Relaxed point defects in Ga2SeO6 (P42/mnm)

Each is one defect in a periodic cell, named by the atoms that it adds and removes. Nearby atoms may have rearranged, and its site needn't be the most stable one. Unless it was free, the lattice is the bulk crystal's, which may come from another functional.

Se in place of one O atom (Ga20O59Se11, charge +2), loosely relaxed in r2SCAN:
90
Lattice="4.462 0 8.6962 4.462 -8.924 0 8.924 4.462 0" pbc="T T T"
O 5.794 -7.786 0.013
O 3.094 -5.699 0.006
O 7.679 -5.636 0.002
O 10.293 -3.184 0.026
O 3.072 -1.241 0.013
O 5.721 1.19 0.012
O 5.841 -3.315 0.081
O 9.828 -5.301 1.318
O 3.593 -3.55 1.348
O 8.157 -3.569 1.33
O 9.574 3.408 1.323
O 5.082 -5.357 1.371
O 12.551 -3.649 1.356
Ga 2.165 -2.27 1.444
O 5.213 -0.889 1.361
O 9.717 -0.885 1.358
O 3.643 0.85 1.413
O 8.087 0.828 1.356
Ga 11.166 -2.203 1.462
Ga 6.709 -2.071 1.459
Ga 6.617 2.108 1.464
Se 6.395 -7.551 1.641
Ga 6.855 -4.961 1.574
Ga 13.218 -4.633 2.886
O 5.964 -3.202 2.908
Ga 8.937 -0.023 2.921
O 11.886 -5.916 3.007
O 7.704 -5.644 3.021
Ga 9.168 -4.504 2.978
Ga 4.326 -4.377 2.975
O 10.403 -3.102 3.009
O 3.012 -1.383 2.971
O 7.525 -1.371 3.022
O 11.932 -1.334 3.005
Ga 4.484 -0.087 3.007
O 5.857 1.292 3.043
O 10.295 1.369 3.016
O 5.286 -5.35 4.341
O 12.578 -3.444 4.284
O 9.855 3.586 4.289
O 8.088 -8.054 4.389
Se 6.639 -6.706 4.431
O 9.892 -5.493 4.44
O 8.102 -3.446 4.385
Se 6.753 -2.289 4.378
Se 11.173 -2.214 4.377
O 5.389 -1.11 4.36
O 9.832 -1.007 4.369
O 7.999 0.932 4.357
O 12.419 1.018 4.389
Se 6.69 2.151 4.413
Se 11.124 2.251 4.351
O 12.027 -5.86 5.716
O 7.489 -5.84 5.716
O 5.922 -3.158 5.711
O 10.408 -3.162 5.706
O 7.494 -1.37 5.734
O 11.958 -1.374 5.722
O 10.257 1.382 5.683
O 11.914 3.084 5.708
Ga 8.932 -4.497 5.8
Ga 13.412 -4.427 5.753
O 14.789 -3.089 5.834
Ga 4.463 -0.04 5.79
Ga 8.899 -0.031 5.779
Ga 13.386 -0.006 5.795
O 5.92 1.321 5.792
Ga 11.106 2.147 7.231
Ga 11.214 -6.63 7.302
O 14.237 -5.339 7.309
O 8.126 -3.565 7.34
O 12.642 -3.574 7.33
Ga 11.187 -2.295 7.276
Ga 6.656 -2.247 7.254
Ga 15.613 -2.218 7.291
O 5.193 -0.968 7.331
O 9.708 -0.947 7.348
O 12.546 0.845 7.341
O 8.105 -8.093 7.382
O 9.707 -5.358 7.393
O 14.17 -0.883 7.362
O 8.098 0.842 7.369
Se 13.527 -4.442 8.63
Se 8.823 -4.438 8.689
O 12.036 -1.258 8.683
Se 8.909 -0.085 8.652
Se 13.379 -0.012 8.693
O 14.699 1.213 8.685
O 11.959 3.118 8.686
Se 13.234 4.288 8.667

Se in place of one O atom (Ga20O59Se11, charge +4), loosely relaxed in r2SCAN:
90
Lattice="4.462 0 8.6962 4.462 -8.924 0 8.924 4.462 0" pbc="T T T"
O 5.835 -7.622 0.035
O 10.269 -3.136 0.05
O 3.161 -1.298 0.01
O 7.623 -1.267 0.019
Se 0.083 0.012 0.027
Se 8.886 0.004 0.001
O 7.663 3.233 0.06
Ga 6.851 -6.495 1.29
O 5.303 -5.312 1.327
O 3.627 -3.609 1.336
O 8.129 -3.612 1.333
O 12.63 -3.452 1.309
O 5.335 -0.885 1.293
O 9.826 -5.277 1.36
Ga 2.162 -2.341 1.361
Ga 6.729 -2.279 1.424
Ga 11.133 -2.025 1.397
O 9.726 -0.786 1.387
O 3.638 0.827 1.408
O 8.069 0.856 1.356
Ga 6.673 2.175 1.399
O 9.795 3.624 1.403
Ga 4.481 -4.428 2.845
Ga 12.051 -4.234 2.837
O 7.44 -5.831 2.914
Ga 8.831 -4.539 2.873
O 3.036 -1.358 2.885
Ga 4.821 -0.098 2.879
Ga 8.833 0.002 2.913
O 5.878 -3.103 2.987
O 10.457 -3.141 2.979
O 7.505 -1.405 2.991
O 11.952 -1.285 3.007
O 5.847 1.432 2.996
O 7.627 2.924 3.01
Se 2.053 0.141 3.129
O 10.312 1.382 3.061
O 3.493 0.616 4.149
O 9.949 -5.358 4.295
O 8.041 -3.536 4.318
O 9.811 -0.943 4.333
O 12.479 0.964 4.339
O 10.006 3.676 4.271
O 5.269 -5.281 4.392
O 12.559 -3.344 4.357
Se 6.731 -2.294 4.352
Se 11.143 -2.076 4.413
O 5.423 -1.036 4.379
O 7.923 0.888 4.37
Se 6.682 2.19 4.378
Se 6.453 -6.514 4.47
Se 11.16 2.016 4.458
O 7.539 -5.865 5.655
O 12.044 -5.863 5.663
O 5.901 -3.116 5.709
O 10.376 -3.042 5.694
O 7.552 -1.451 5.69
O 11.941 -1.257 5.736
O 5.775 1.413 5.673
O 10.233 1.382 5.732
O 11.976 2.992 5.711
Ga 8.983 -4.441 5.759
Ga 13.341 -4.359 5.815
Ga 4.485 -0.097 5.808
Ga 8.848 -0.049 5.81
O 14.7 -2.986 5.885
Ga 13.382 0.076 5.879
Ga 11.153 -6.692 7.229
O 8.16 -8.084 7.334
O 9.775 -5.309 7.311
O 14.285 -5.22 7.31
O 8.133 -3.602 7.313
Ga 6.722 -2.249 7.255
Ga 11.153 -2.195 7.292
Ga 15.679 -2.248 7.307
O 9.735 -0.845 7.342
O 8.046 0.823 7.334
Ga 11.137 2.286 7.338
O 12.555 -3.565 7.37
O 5.342 -0.854 7.358
O 14.196 -0.83 7.379
O 12.501 0.883 7.375
O 12.2 -5.714 8.587
O 7.633 -5.68 8.661
Se 8.95 -4.439 8.656
Se 13.458 -4.393 8.676
O 10.236 -3.194 8.693
Se 8.886 -0.027 8.678
O 10.159 1.3 8.693
O 14.646 1.273 8.663

Se in place of one O atom (Ga20O59Se11, charge +6), loosely relaxed in r2SCAN:
90
Lattice="4.462 0 8.6962 4.462 -8.924 0 8.924 4.462 0" pbc="T T T"
O 5.727 -7.643 0.041
O 5.785 -3.151 0.002
O 3.153 -1.322 0.027
O 7.669 -1.284 0.024
O 10.239 -3.094 0.064
O 7.678 3.21 0.07
Ga 6.848 -6.54 1.273
O 5.398 -5.321 1.327
O 8.063 -3.664 1.318
O 5.305 -0.824 1.33
O 9.887 -5.219 1.428
O 3.715 -3.673 1.368
O 12.588 -3.556 1.376
Ga 2.294 -2.478 1.366
Ga 6.703 -2.224 1.433
Ga 11.193 -1.973 1.413
O 9.779 -0.737 1.371
O 3.542 0.819 1.401
O 8.063 0.84 1.355
Ga 6.638 2.108 1.418
O 9.843 3.487 1.513
Ga 11.658 -4.329 2.833
Se 1.559 -0.097 2.841
Ga 4.596 -4.508 2.876
Ga 8.785 -4.446 2.882
O 2.966 -1.211 2.935
Ga 4.62 0.004 2.882
Ga 8.862 -0.003 2.911
O 7.457 -5.971 3.003
O 5.885 -3.096 2.994
O 10.345 -2.988 2.961
O 7.524 -1.411 2.999
O 12.017 -1.275 3.02
O 5.804 1.423 3.021
O 7.652 2.868 2.995
O 10.397 1.346 3.053
O 10.031 -5.26 4.245
O 7.821 -8.022 4.306
O 5.466 -5.472 4.344
O 7.994 -3.557 4.346
O 12.452 -3.419 4.289
Se 6.699 -2.254 4.344
O 5.351 -0.977 4.338
O 9.86 -0.892 4.35
O 12.547 0.965 4.332
O 9.875 3.571 4.26
Se 11.181 -2.046 4.406
O 7.933 0.867 4.37
Se 6.712 2.156 4.371
Se 11.201 1.991 4.471
Se 6.833 -6.545 4.556
O 10.233 -7.485 5.676
O 12.059 -5.897 5.666
O 5.873 -3.093 5.694
O 10.375 -2.958 5.708
O 14.799 -2.995 5.72
O 7.516 -1.426 5.688
O 12.036 -1.283 5.719
O 10.27 1.356 5.742
O 11.955 3.025 5.684
O 7.694 -5.803 5.783
Ga 13.314 -4.377 5.753
Ga 9.066 -4.345 5.774
Ga 4.468 -0.051 5.774
Ga 8.862 -0.057 5.816
Ga 13.441 0.033 5.843
Ga 11.171 -6.702 7.221
O 8.049 -8.067 7.301
O 9.869 -5.263 7.318
O 14.328 -5.183 7.296
O 8.145 -3.604 7.337
O 12.587 -3.566 7.333
Ga 6.704 -2.232 7.255
Ga 11.191 -2.172 7.295
Ga 15.608 -2.198 7.336
O 8.007 0.785 7.345
Ga 11.133 2.262 7.324
O 5.287 -0.814 7.361
O 9.75 -0.832 7.358
O 14.242 -0.811 7.366
O 12.518 0.863 7.358
Se 8.854 -8.846 8.635
O 12.267 -5.764 8.601
Se 9.014 -4.439 8.647
O 7.725 -5.727 8.669
Se 13.467 -4.388 8.659
Se 8.875 -0.038 8.681
Se 13.356 0.022 8.694
O 10.113 1.335 8.693
O 14.642 1.312 8.665

Se in place of one O atom (Ga20O59Se11, charge +3, atomic moments summing to 0.8 μB), loosely relaxed in r2SCAN:
90
Lattice="4.462 0 8.6962 4.462 -8.924 0 8.924 4.462 0" pbc="T T T"
O 3.068 -5.7 0.014
O 7.617 -5.597 0.04
O 10.329 -3.238 0.02
O 3.088 -1.232 0.007
O 5.744 1.168 0.002
O 10.246 1.233 0.009
O 7.525 3.131 0.018
O 5.872 -3.342 0.126
O 9.81 -5.337 1.318
O 8.232 -3.5 1.337
O 5.093 -5.421 1.369
O 3.61 -3.58 1.352
O 12.607 -3.608 1.363
Ga 2.197 -2.264 1.449
O 5.184 -0.878 1.361
O 9.703 -0.898 1.356
O 8.098 0.833 1.362
O 3.641 0.865 1.403
O 9.669 3.524 1.359
Ga 11.131 -2.23 1.472
Ga 6.725 -1.961 1.464
Ga 6.617 2.093 1.461
Se 6.486 -7.446 1.583
Ga 6.765 -4.663 1.553
O 7.58 -5.68 2.859
Ga 13.169 -4.643 2.908
O 5.951 -3.193 2.869
Ga 8.96 -0.013 2.926
O 11.859 -5.922 3
Ga 9.113 -4.549 2.955
Ga 4.297 -4.412 2.986
O 10.405 -3.157 3.02
O 3.023 -1.376 2.975
O 7.523 -1.358 3.046
O 11.902 -1.348 3.004
Ga 4.482 -0.091 3.026
O 5.864 1.26 3.036
O 10.316 1.369 3.011
O 5.268 -5.358 4.349
O 8.078 -3.501 4.35
O 12.59 -3.446 4.295
O 9.854 3.584 4.285
O 8.087 -8.045 4.397
O 9.826 -5.541 4.415
Se 6.748 -2.298 4.386
Se 11.16 -2.241 4.377
O 5.385 -1.127 4.372
O 9.816 -1.033 4.365
O 8.011 0.946 4.354
O 12.433 1.025 4.393
Se 6.671 2.133 4.406
Se 11.131 2.252 4.355
Se 6.602 -6.731 4.459
O 7.466 -5.842 5.717
O 11.992 -5.839 5.696
O 5.93 -3.174 5.716
O 10.405 -3.19 5.71
O 7.51 -1.396 5.727
O 11.943 -1.385 5.722
O 10.271 1.379 5.68
O 11.915 3.095 5.717
Ga 8.918 -4.506 5.794
Ga 13.406 -4.458 5.766
Ga 4.465 -0.035 5.798
Ga 8.909 -0.036 5.763
Ga 13.373 -0.014 5.799
O 5.931 1.307 5.792
O 14.783 -3.117 5.855
Ga 11.121 2.151 7.234
Ga 11.232 -6.606 7.291
O 14.211 -5.382 7.33
O 12.653 -3.582 7.343
Ga 6.66 -2.252 7.258
Ga 11.194 -2.318 7.276
Ga 15.608 -2.222 7.295
O 9.714 -0.975 7.334
O 12.57 0.87 7.346
O 8.138 -8.072 7.399
O 9.683 -5.38 7.391
O 8.136 -3.565 7.357
O 5.209 -0.945 7.359
O 14.167 -0.881 7.371
O 8.13 0.85 7.353
Se 13.521 -4.458 8.645
Se 8.931 -0.097 8.618
O 10.34 -7.766 8.685
Se 8.806 -4.48 8.688
O 12.024 -1.23 8.666
Se 13.389 0 8.694
Se 13.244 4.308 8.682

Se in place of one O atom (Ga20O59Se11, charge +5, atomic moments summing to 0.9 μB), loosely relaxed in r2SCAN:
90
Lattice="4.462 0 8.6962 4.462 -8.924 0 8.924 4.462 0" pbc="T T T"
O 5.738 -7.627 0.044
O 5.765 -3.154 0.004
O 3.165 -1.333 0.03
O 7.66 -1.285 0.022
O 5.659 1.338 0.007
O 10.24 -3.086 0.052
O 7.708 3.209 0.073
Ga 6.865 -6.517 1.281
O 5.378 -5.319 1.323
O 8.077 -3.643 1.315
O 5.312 -0.821 1.343
O 9.889 -5.214 1.402
O 3.688 -3.681 1.366
O 12.598 -3.535 1.358
Ga 2.265 -2.48 1.375
Ga 6.703 -2.227 1.436
Ga 11.171 -1.977 1.404
O 9.771 -0.732 1.374
O 3.549 0.811 1.394
O 8.058 0.842 1.354
Ga 6.653 2.131 1.417
O 9.865 3.51 1.526
Ga 11.726 -4.3 2.83
Se 1.654 -0.084 2.844
O 7.502 -5.906 2.935
Ga 4.575 -4.494 2.881
Ga 8.785 -4.467 2.879
O 2.994 -1.278 2.913
Ga 4.642 0.01 2.912
Ga 8.852 -0.001 2.915
O 5.875 -3.078 2.989
O 10.352 -3.016 2.96
O 7.541 -1.42 2.997
O 12.002 -1.291 3.016
O 5.84 1.428 3.013
O 7.668 2.889 2.997
O 10.37 1.342 3.062
O 7.922 -8.145 4.291
O 10.03 -5.279 4.259
O 7.993 -3.554 4.344
O 12.466 -3.406 4.304
O 12.513 0.952 4.334
O 9.92 3.576 4.255
O 5.413 -5.35 4.378
Se 6.705 -2.255 4.35
Se 11.166 -2.052 4.417
O 5.407 -0.984 4.35
O 9.856 -0.894 4.35
O 7.943 0.877 4.374
Se 6.72 2.17 4.375
Se 6.694 -6.59 4.476
Se 11.179 1.989 4.482
O 7.628 -5.861 5.707
O 12.079 -5.88 5.665
O 5.868 -3.068 5.71
O 10.352 -2.981 5.706
O 7.547 -1.438 5.696
O 12.012 -1.291 5.735
O 5.801 1.441 5.685
O 11.972 2.991 5.704
Ga 9.016 -4.395 5.762
Ga 13.333 -4.366 5.769
O 14.743 -3.02 5.798
Ga 8.858 -0.055 5.822
Ga 4.45 -0.036 5.751
Ga 13.437 0.043 5.843
O 10.242 1.363 5.754
Ga 11.186 -6.69 7.223
O 8.058 -8.065 7.304
O 9.846 -5.277 7.31
O 14.326 -5.191 7.314
O 8.125 -3.624 7.331
O 12.567 -3.577 7.343
Ga 6.706 -2.221 7.256
Ga 11.172 -2.188 7.296
Ga 15.613 -2.193 7.304
O 5.306 -0.793 7.348
Ga 11.131 2.263 7.33
O 9.756 -0.826 7.365
O 14.235 -0.799 7.373
O 8.013 0.787 7.356
O 12.506 0.862 7.36
Se 8.876 -8.831 8.628
O 12.259 -5.753 8.593
Se 8.996 -4.449 8.647
O 7.712 -5.734 8.662
Se 13.468 -4.379 8.665
Se 8.878 -0.04 8.694
Se 13.349 0.021 8.692
O 14.625 1.326 8.662

Se in place of one Ga atom (Ga19O60Se11, charge +3), loosely relaxed in r2SCAN:
90
Lattice="4.462 0 8.6962 4.462 -8.924 0 8.924 4.462 0" pbc="T T T"
O 5.716 -7.666 0.019
O 3.215 -5.81 0.031
Se 8.933 -4.459 0.008
O 10.25 -3.185 0.034
O 3.149 -1.288 0.016
Se 8.902 0.023 0.001
O 10.181 1.342 0.014
O 7.667 3.193 0.003
O 5.343 -5.322 1.345
O 5.313 -0.83 1.346
O 8.051 0.865 1.344
Ga 6.723 -6.702 1.407
O 9.764 -5.3 1.367
O 3.646 -3.675 1.361
O 8.083 -3.631 1.354
Ga 2.295 -2.302 1.436
Ga 6.698 -2.231 1.429
O 9.743 -0.789 1.362
O 3.627 0.833 1.362
Ga 6.666 2.235 1.395
O 12.548 -3.648 1.492
Ga 11.095 -2.161 1.452
O 9.758 3.634 1.488
O 5.758 -7.609 2.921
O 12.089 -5.78 2.918
Ga 4.53 -4.498 2.898
Ga 8.9 -4.462 2.91
Se 13.388 -4.462 2.922
Ga 4.492 -0.003 2.899
Ga 8.863 0.032 2.897
O 7.498 -5.932 3.004
O 5.852 -3.065 2.997
O 10.282 -3.022 3.008
O 3.106 -1.44 2.997
O 7.543 -1.404 2.998
O 11.985 -1.379 3.008
O 10.331 1.376 2.997
O 5.888 1.468 2.997
O 12.518 -3.618 4.239
O 9.797 3.614 4.236
O 7.95 -8.014 4.328
O 9.9 -5.376 4.334
O 7.97 -3.557 4.35
Se 6.698 -2.237 4.345
Se 11.052 -2.118 4.331
O 5.423 -0.912 4.339
O 7.957 0.979 4.343
Se 11.261 2.117 4.317
Se 6.723 -6.695 4.412
Se 11.129 -6.689 4.399
O 5.428 -5.444 4.353
O 9.839 -0.871 4.36
O 12.475 0.871 4.355
O 10.278 1.445 5.648
O 7.565 -5.884 5.723
O 12.004 -5.844 5.707
O 5.847 -3.062 5.695
O 10.357 -3.079 5.663
O 14.781 -3.079 5.723
O 7.542 -1.408 5.696
O 12.028 -1.442 5.663
O 5.828 1.414 5.716
O 11.961 3.076 5.654
Ga 8.928 -4.453 5.789
Ga 13.392 -4.459 5.818
Ga 4.466 -0.014 5.758
Ga 8.87 0.03 5.8
Ga 13.432 -0.03 5.805
Ga 11.143 2.221 7.236
O 8.075 -8.095 7.337
Ga 11.157 -6.681 7.275
O 9.777 -5.308 7.337
O 14.252 -5.288 7.345
O 12.567 -3.609 7.348
Ga 6.714 -2.256 7.26
Ga 11.156 -2.227 7.262
Ga 15.612 -2.218 7.3
O 5.312 -0.846 7.337
O 9.75 -0.833 7.326
O 12.539 0.845 7.32
O 8.079 -3.658 7.354
O 14.245 -0.818 7.368
O 8.054 0.835 7.355
Se 4.464 -0.008 8.631
O 12.117 -5.758 8.688
Se 8.951 -4.48 8.695
O 10.211 -3.172 8.69
O 12.1 -1.279 8.689
Se 8.922 -0.006 8.694
O 10.199 1.299 8.671

Se in place of one Ga atom (Ga19O60Se11, charge +1), loosely relaxed in r2SCAN:
90
Lattice="4.462 0 8.6962 4.462 -8.924 0 8.924 4.462 0" pbc="T T T"
O 3.185 -5.764 0.006
Se 8.933 -4.455 0.012
O 5.759 -3.182 0.004
O 10.231 -3.175 0.013
O 3.157 -1.288 0.001
O 7.633 -1.28 0.003
Se 8.917 0.008 -0.001
O 10.207 1.3 -0.001
O 5.312 -5.319 1.348
O 12.538 -3.622 1.323
O 5.295 -0.846 1.346
O 8.077 0.854 1.349
O 9.766 3.606 1.322
Ga 6.724 -6.679 1.417
O 9.767 -5.301 1.36
O 3.638 -3.644 1.358
O 8.096 -3.618 1.358
Ga 2.263 -2.271 1.432
Ga 6.696 -2.231 1.435
Ga 11.128 -2.191 1.442
O 9.753 -0.82 1.361
O 3.624 0.837 1.35
Ga 6.665 2.211 1.411
Ga 4.494 -4.481 2.907
Ga 8.929 -4.453 2.916
Se 13.388 -4.461 2.909
Ga 4.464 -0.012 2.899
Ga 8.896 0.017 2.909
O 5.871 -7.527 2.982
O 11.977 -5.857 2.979
O 7.534 -5.85 2.996
O 5.864 -3.08 2.992
O 10.33 -3.067 3.003
O 3.06 -1.397 2.993
O 7.533 -1.391 2.993
O 11.999 -1.393 3.002
O 5.855 1.391 2.994
O 10.314 1.391 2.996
O 7.989 -7.978 4.335
O 7.991 -3.519 4.349
Se 6.698 -2.236 4.344
O 5.403 -0.95 4.332
O 9.854 -0.925 4.345
O 12.46 0.922 4.341
Se 11.194 2.183 4.347
Se 6.725 -6.671 4.375
Se 11.129 -6.711 4.373
O 5.411 -5.415 4.355
O 9.864 -5.407 4.351
O 12.454 -3.514 4.377
Se 11.119 -2.185 4.358
O 7.977 0.953 4.352
O 9.866 3.515 4.378
O 7.545 -5.845 5.716
O 11.989 -5.85 5.702
O 5.86 -3.075 5.697
O 10.319 -3.063 5.705
O 14.793 -3.069 5.704
O 7.53 -1.393 5.697
O 11.991 -1.382 5.706
Ga 4.461 -0.013 5.749
O 5.847 1.383 5.71
O 10.323 1.377 5.697
O 11.997 3.06 5.692
Ga 8.932 -4.45 5.788
Ga 13.391 -4.458 5.826
Ga 8.909 0.003 5.79
Ga 13.403 -0.007 5.792
O 8.082 -8.088 7.307
Ga 11.159 -6.689 7.265
O 9.77 -5.305 7.341
O 8.091 -3.629 7.35
Ga 6.704 -2.243 7.255
Ga 11.154 -2.227 7.27
Ga 15.614 -2.225 7.273
O 5.302 -0.85 7.307
O 9.75 -0.849 7.34
O 8.078 0.837 7.343
O 12.55 0.841 7.338
Ga 11.154 2.224 7.253
O 14.236 -5.296 7.354
O 12.56 -3.609 7.356
O 14.229 -0.836 7.352
Se 4.463 -0.006 8.622
O 10.209 -7.648 8.69
O 12.109 -5.745 8.69
Se 8.937 -4.471 8.694
Se 8.917 -0.009 8.691
O 10.206 1.282 8.681
O 12.101 3.177 8.684

Se in place of one Ga atom (Ga19O60Se11, charge +2, atomic moments summing to 0.9 μB), loosely relaxed in r2SCAN:
90
Lattice="4.462 0 8.6962 4.462 -8.924 0 8.924 4.462 0" pbc="T T T"
O 5.73 -7.652 0.006
O 3.206 -5.793 0.017
Se 8.933 -4.458 0.011
O 10.236 -3.177 0.024
O 3.158 -1.292 0.006
Se 8.91 0.015 -0.001
O 10.188 1.326 0.005
O 5.332 -5.316 1.347
O 5.308 -0.834 1.346
O 8.061 0.854 1.347
Ga 6.723 -6.69 1.411
O 9.768 -5.299 1.364
O 3.635 -3.664 1.358
O 8.086 -3.628 1.356
O 12.538 -3.636 1.403
Ga 2.279 -2.285 1.432
Ga 6.696 -2.231 1.432
Ga 11.112 -2.176 1.446
O 9.753 -0.8 1.361
O 3.623 0.832 1.355
Ga 6.666 2.222 1.402
O 9.767 3.62 1.401
Ga 4.511 -4.488 2.901
Ga 8.913 -4.46 2.913
Se 13.388 -4.461 2.928
Ga 4.479 -0.006 2.9
Ga 8.881 0.023 2.903
O 5.817 -7.563 2.958
O 7.52 -5.895 2.999
O 12.032 -5.824 2.954
O 5.852 -3.067 2.994
O 10.304 -3.046 3.004
O 3.085 -1.418 2.993
O 7.544 -1.404 2.995
O 11.999 -1.392 3.004
O 5.867 1.434 2.995
O 10.316 1.389 2.994
O 7.967 -8 4.332
O 9.885 -5.387 4.343
O 12.485 -3.572 4.313
O 7.974 -3.545 4.349
Se 6.697 -2.236 4.344
Se 11.088 -2.156 4.341
O 5.42 -0.925 4.336
O 12.459 0.895 4.347
O 7.964 0.96 4.347
Se 11.224 2.154 4.328
O 9.833 3.57 4.311
Se 6.722 -6.686 4.392
Se 11.132 -6.697 4.385
O 5.423 -5.423 4.354
O 9.856 -0.896 4.353
O 7.557 -5.869 5.718
O 12 -5.851 5.707
O 5.848 -3.062 5.695
O 10.338 -3.07 5.683
O 14.784 -3.071 5.716
O 7.542 -1.406 5.695
O 12.017 -1.42 5.683
O 5.836 1.404 5.712
O 10.294 1.419 5.672
O 11.978 3.069 5.671
Ga 8.929 -4.453 5.788
Ga 13.391 -4.459 5.83
Ga 4.465 -0.011 5.754
Ga 8.889 0.018 5.795
Ga 13.418 -0.017 5.798
Ga 11.151 2.225 7.245
O 8.076 -8.095 7.324
Ga 11.157 -6.686 7.27
O 9.778 -5.301 7.339
Ga 6.708 -2.248 7.256
Ga 11.154 -2.227 7.266
Ga 15.614 -2.223 7.286
O 5.309 -0.844 7.322
O 9.755 -0.837 7.331
O 8.063 0.834 7.348
O 12.539 0.837 7.327
O 14.247 -5.291 7.351
O 8.079 -3.649 7.352
O 12.559 -3.611 7.355
O 14.241 -0.823 7.36
Se 4.464 -0.007 8.63
O 12.116 -5.755 8.689
Se 8.944 -4.476 8.694
O 10.209 -3.171 8.695
O 12.103 -1.285 8.694
Se 8.92 -0.007 8.692
O 10.2 1.294 8.675
O 12.117 3.179 8.691
